Relaxed structures from a DFT study of Sb on Ga's site in free-standing monolayer GaTe

They can include metastable forms and reference structures, such as a clean host or a free molecule. Learned potentials proposed many of the starting structures, and made any amorphous part.

A slab (Ga71SbTe72, charge -2), relaxed in rev-vdW-DF2:
144
Lattice="24.6431 0 0 -12.3216 21.3416 0 0 0 21" pbc="T T F"
Te -10.1 20.059 7.442
Te 10.215 20.149 7.647
Te 0.014 2.403 7.673
Te 4.082 2.421 7.741
Te 8.229 2.383 7.699
Te 12.353 2.374 7.743
Te 6.17 5.944 7.7
Te 10.285 5.938 7.721
Te 4.094 9.484 7.71
Te 8.217 9.503 7.726
Te 12.327 9.491 7.732
Te -6.156 13.015 7.729
Te -2.053 13.019 7.739
Te 6.144 13.044 7.718
Te 10.258 13.062 7.724
Te 14.361 13.054 7.733
Te -8.204 16.568 7.691
Te -4.085 16.583 7.698
Te 0.017 16.595 7.733
Te 2.082 20.149 7.742
Te -6.113 20.158 7.666
Te -2.025 20.158 7.709
Te 16.473 2.37 7.784
Te 2.047 5.905 7.802
Te 14.397 5.923 7.757
Te 18.505 5.887 7.795
Te -4.096 9.445 7.758
Te -0.008 9.455 7.763
Te 16.436 9.471 7.757
Te 2.054 13.037 7.751
Te 4.122 16.609 7.772
Te 8.197 16.6 7.84
Te 12.269 16.655 7.784
Te -2.044 5.843 7.872
Te 6.235 20.17 7.932
Te 20.588 2.302 7.997
Ga -12.165 21.231 8.728
Ga -10.261 17.819 8.947
Ga -6.155 17.779 8.942
Ga -8.217 21.328 8.876
Ga 8.234 0.005 8.968
Ga 14.41 3.548 9.035
Ga 6.171 3.572 8.98
Ga 10.28 3.561 8.989
Ga 4.118 7.122 9.007
Ga 8.217 7.126 8.986
Ga 12.335 7.122 9.007
Ga 16.453 7.098 9.042
Ga -6.144 10.651 9.019
Ga -2.054 10.651 9.03
Ga 2.052 10.657 9.015
Ga 6.142 10.681 8.992
Ga 10.272 10.702 9
Ga 14.376 10.686 9.01
Ga -8.211 14.222 8.994
Ga -4.108 14.219 8.993
Ga -0.003 14.222 9.01
Ga 4.115 14.23 9.031
Ga 12.299 14.271 9.003
Ga -2.042 17.783 8.984
Ga 2.067 17.782 9.033
Ga 0.025 21.332 9.003
Ga 16.434 0.001 9.078
Ga 1.993 3.52 9.099
Ga 18.503 3.537 9.135
Ga 0.001 7.096 9.082
Ga 20.544 7.085 9.083
Ga 8.192 14.205 9.071
Ga -1.947 3.466 9.211
Ga 6.153 17.766 9.152
Ga 10.206 17.868 9.168
Ga 8.358 21.248 9.277
Ga 4.084 0.032 11.335
Sb 12.001 20.939 11.305
Ga 8.197 0.012 11.425
Ga 6.162 3.582 11.434
Ga 10.271 3.563 11.446
Ga 8.215 7.129 11.443
Ga 6.134 10.686 11.45
Ga -10.207 17.803 11.416
Ga -6.143 17.786 11.398
Ga -2.05 17.787 11.44
Ga 14.4 3.551 11.494
Ga -4.099 7.114 11.537
Ga 0.004 7.101 11.539
Ga 4.105 7.141 11.458
Ga 12.329 7.127 11.464
Ga 16.445 7.109 11.501
Ga -6.156 10.674 11.476
Ga -2.059 10.662 11.489
Ga 2.05 10.664 11.474
Ga 10.268 10.718 11.458
Ga 14.367 10.701 11.468
Ga -4.118 14.23 11.452
Ga -0.012 14.226 11.466
Ga 4.109 14.227 11.494
Ga 16.419 14.234 11.452
Ga 8.148 14.285 11.526
Ga 12.274 14.296 11.459
Ga 2.062 17.771 11.493
Ga 10.792 18.475 11.507
Ga -0.021 21.332 11.46
Ga 4.053 21.32 11.526
Ga 1.932 3.519 11.579
Ga 18.511 3.533 11.587
Ga 6.223 17.723 11.608
Ga -1.894 3.482 11.692
Ga 8.297 21.198 11.789
Te 4.128 2.36 12.675
Te 8.213 2.38 12.709
Te 12.312 2.37 12.728
Te 6.173 5.943 12.722
Te 10.267 5.936 12.72
Te 4.113 9.493 12.745
Te 8.211 9.501 12.707
Te 12.314 9.5 12.73
Te 16.419 9.504 12.744
Te -2.072 13.049 12.738
Te 2.032 13.036 12.738
Te -6.171 13.052 12.733
Te 10.255 13.064 12.745
Te 14.349 13.08 12.725
Te -8.158 16.609 12.704
Te -4.107 16.613 12.705
Te -0.022 16.597 12.736
Te 8.287 16.574 12.742
Te 12.399 16.669 12.728
Te -10.256 20.19 12.653
Te -6.205 20.167 12.651
Te -2.092 20.159 12.715
Te 16.406 2.363 12.815
Te 20.567 2.359 12.848
Te 14.367 5.936 12.753
Te 18.474 5.943 12.818
Te -2.064 5.954 12.812
Te 2.109 5.951 12.751
Te -4.12 9.509 12.778
Te 0 9.5 12.771
Te 6.124 12.996 12.771
Te 4.073 16.575 12.795
Te 1.978 20.142 12.776
Te 6.035 20.136 12.82
Te 0.079 2.637 13.196
Te 9.675 19.824 13.558
